Relaxed surfaces of Ti3MoN4 (Pm-3m)

Miller indices refer to the conventional cell with roughly a = 4.3 Å. A slab's termination, or an adsorbate's site, needn't be the most stable one. Unless it was free, the lattice is the bulk crystal's, which may come from another functional.

A (100) slab (3 Mo, 12 N and 9 Ti atoms), relaxed in r2SCAN with the first 8 atoms held:
24
Lattice="4.2544 0 0 0 4.2544 0 0 0 25.336" pbc="T T F"
Mo 0 0 11.604
N 2.127 0 11.604
N 0 2.127 11.604
Ti 2.127 2.127 11.604
N 0 0 13.732
Ti 2.127 0 13.732
Ti 0 2.127 13.732
N 2.127 2.127 13.732
N 2.127 0 7.221
N 0 2.127 7.221
Mo 0 0 7.449
Ti 2.127 2.127 7.427
Ti 2.127 0 9.417
Ti 0 2.127 9.417
N 2.127 2.127 9.449
N 0 0 9.465
Ti 2.127 2.127 15.836
N 2.127 0 15.864
N 0 2.127 15.864
Mo 0 0 15.988
Ti 2.127 0 17.875
Ti 0 2.127 17.875
N 2.127 2.127 17.991
N 0 0 18.171

A (310) slab (8 Mo, 32 N and 24 Ti atoms), relaxed in r2SCAN with the first 24 atoms held:
64
Lattice="4.2544 0 0 0 13.4536 0 0 0 24.7902" pbc="T T F"
Ti 0 4.036 10.713
N 2.127 4.036 10.713
Mo 0 10.763 10.713
N 2.127 10.763 10.713
N 0 2.018 11.386
Ti 2.127 2.018 11.386
N 0 8.745 11.386
Ti 2.127 8.745 11.386
Ti 0 0 12.059
N 2.127 0 12.059
Mo 0 6.727 12.059
N 2.127 6.727 12.059
N 0 4.709 12.731
Ti 2.127 4.709 12.731
N 0 11.436 12.731
Ti 2.127 11.436 12.731
Mo 0 2.691 13.404
N 2.127 2.691 13.404
Ti 0 9.417 13.404
N 2.127 9.417 13.404
N 0 0.673 14.077
Ti 2.127 0.673 14.077
N 0 7.399 14.077
Ti 2.127 7.399 14.077
N 0 0.515 7.309
N 0 7.322 7.367
Ti 2.127 7.204 7.535
Ti 2.127 0.499 7.551
N 2.127 5.329 7.938
N 2.127 12.123 8.085
Ti 0 12.107 8.236
Mo 0 5.44 8.254
N 0 10.121 8.544
N 0 3.435 8.618
Ti 2.127 3.447 8.818
Ti 2.127 10.221 8.848
Mo 0 1.541 9.115
Ti 0 8.296 9.231
N 2.127 8.113 9.314
N 2.127 1.335 9.359
N 0 6.112 10.098
Ti 2.127 6.082 10.086
N 0 12.872 10.055
Ti 2.127 12.809 10.153
Ti 0 5.364 14.741
N 2.127 5.356 14.741
N 2.127 12.117 14.741
Mo 0 12.043 14.839
N 0 3.283 15.512
N 0 9.987 15.493
Ti 2.127 10.036 15.512
Ti 2.127 3.273 15.554
Ti 0 1.224 15.966
Mo 0 7.815 16.029
N 2.127 1.308 16.051
N 2.127 8.088 16.111
Ti 2.127 12.782 16.617
Ti 2.127 6.077 16.672
N 0 12.898 16.929
Mo 0 4.314 17.202
N 0 6.275 17.231
Ti 0 10.97 17.22
N 2.127 4.176 17.376
N 2.127 10.903 17.365
